Relaxed point defects in AlBiB2O6 (P-31c)

Each is one defect in a periodic cell, named by the atoms that it adds and removes. Nearby atoms may have rearranged, and its site needn't be the most stable one. Unless it was free, the lattice is the bulk crystal's, which may come from another functional.

One O vacancy (Al14B28Bi14O83), relaxed in r2SCAN:
139
Lattice="-2.3845 4.1301 10.3782 2.3845 12.3903 0 -14.307 -16.5204 0" pbc="T T T"
Al -9.529 -8.259 0.012
Al -11.888 -4.108 0.021
Al -2.379 4.128 0.014
Al 0.002 8.27 0.015
B -4.82 -2.74 1.019
O -5.284 -1.467 1.034
B -7.152 1.344 1.05
O -12.947 -11.204 1.097
O -10.025 -9.756 1.119
O -12.812 -7.904 1.14
O -8.023 -7.918 1.14
O -10.567 -7.121 1.126
B -11.917 -6.865 1.073
B -7.148 -6.861 1.054
O -12.355 -5.563 1.148
O -7.635 -5.563 1.077
O -5.732 -3.786 1.098
O -3.473 -3.003 1.116
O -10.074 -1.416 1.081
O -8.027 0.282 1.074
O -3.24 0.308 1.112
O -5.797 1.151 1.081
O -1.008 1.16 1.132
B -2.37 1.373 1.068
O -2.855 2.658 1.133
O -0.861 4.452 1.133
O -3.409 5.314 1.098
B 0.004 5.523 1.063
O -0.491 6.8 1.128
O -10.272 -3.756 1.158
B -9.493 -2.639 1.208
Bi -7.386 -1.598 2.409
Bi -14.354 -13.74 2.614
Bi -11.894 -9.639 2.605
Bi -9.548 -5.523 2.616
Bi -4.808 2.721 2.61
Bi -2.377 6.909 2.619
Bi -0.036 10.99 2.6
O -6.69 2.683 4.043
O -13.451 -12.067 4.082
B -14.311 -11 4.136
O -13.819 -9.721 4.086
O -11.058 -7.942 4.075
O -13.28 -7.094 4.084
O -8.508 -7.1 4.083
B -11.926 -6.881 4.132
O -11.432 -5.6 4.071
O -8.691 -3.829 4.085
O -10.923 -2.986 4.084
O -6.129 -3.015 4.075
B -9.571 -2.766 4.132
B -4.789 -2.758 4.127
O -9.092 -1.481 4.064
O -4.28 -1.479 4.083
O -8.519 1.165 4.063
O -3.751 1.168 4.098
B -7.149 1.37 4.138
B -2.397 1.371 4.139
O -1.898 2.654 4.085
O -3.906 4.426 4.076
O -1.364 5.3 4.063
B -4.766 5.494 4.136
O -4.277 6.776 4.081
O -1.512 8.573 4.074
O 0.844 12.689 4.069
O -6.278 0.351 4.159
Al -14.302 -8.256 5.193
Al -11.941 -4.135 5.184
Al -7.148 -4.133 5.19
Al -9.534 0.005 5.177
Al -4.799 -0.006 5.181
Al -7.15 4.126 5.181
Al -2.39 4.132 5.195
B -9.537 -5.523 6.243
B -11.925 -1.379 6.247
B -7.162 -1.375 6.232
B -9.533 2.749 6.248
B -0.003 11.021 6.246
O -15.175 -12.705 6.296
O -12.777 -8.569 6.312
O -10.023 -6.804 6.302
O -12.956 -5.279 6.3
O -10.417 -4.465 6.297
O -12.411 -2.664 6.313
O -7.655 -2.66 6.294
O -10.568 -1.161 6.305
O -5.808 -1.162 6.319
O -8.027 -0.31 6.292
O -10.025 1.47 6.313
B -4.763 2.763 6.271
O -8.173 2.96 6.289
O -3.409 2.976 6.317
O -5.634 3.82 6.3
O -2.865 5.599 6.311
B -2.381 6.883 6.262
O -5.803 7.106 6.313
O -1.024 7.106 6.32
O -3.252 7.944 6.328
O -0.479 9.733 6.297
O -0.877 12.08 6.322
O -5.244 1.475 6.375
Bi -9.55 -2.804 7.725
Bi -7.124 1.384 7.737
Bi -14.313 -11.01 7.792
Bi -11.917 -6.884 7.783
Bi -4.767 5.506 7.809
Bi -2.36 9.646 7.77
Bi 0.001 13.763 7.795
O -13.825 -6.78 9.238
O -8.451 -1.205 9.17
O -10.908 2.976 9.247
O -6.101 2.993 9.228
O -8.67 3.794 9.208
O -1.527 7.958 9.246
B -14.303 -5.493 9.322
O -10.883 -5.275 9.272
O -13.428 -4.436 9.269
O -11.423 -2.656 9.272
B -11.896 -1.372 9.345
B -7.093 -1.406 9.283
O -13.244 -1.129 9.299
O -11.018 -0.308 9.286
O -6.261 -0.32 9.253
O -9.092 1.453 9.302
O -4.264 1.485 9.293
B -9.553 2.744 9.309
B -4.749 2.769 9.324
O -3.874 3.83 9.274
O -6.666 5.601 9.256
O -1.88 5.608 9.277
B -7.145 6.888 9.329
B -2.382 6.886 9.328
O -3.74 7.084 9.286
O -6.271 7.947 9.27
O -4.222 9.706 9.265
O -1.347 11.253 9.276
Al -9.436 -0.119 10.231
Al -14.324 -8.231 10.35
Al -7.154 4.121 10.364
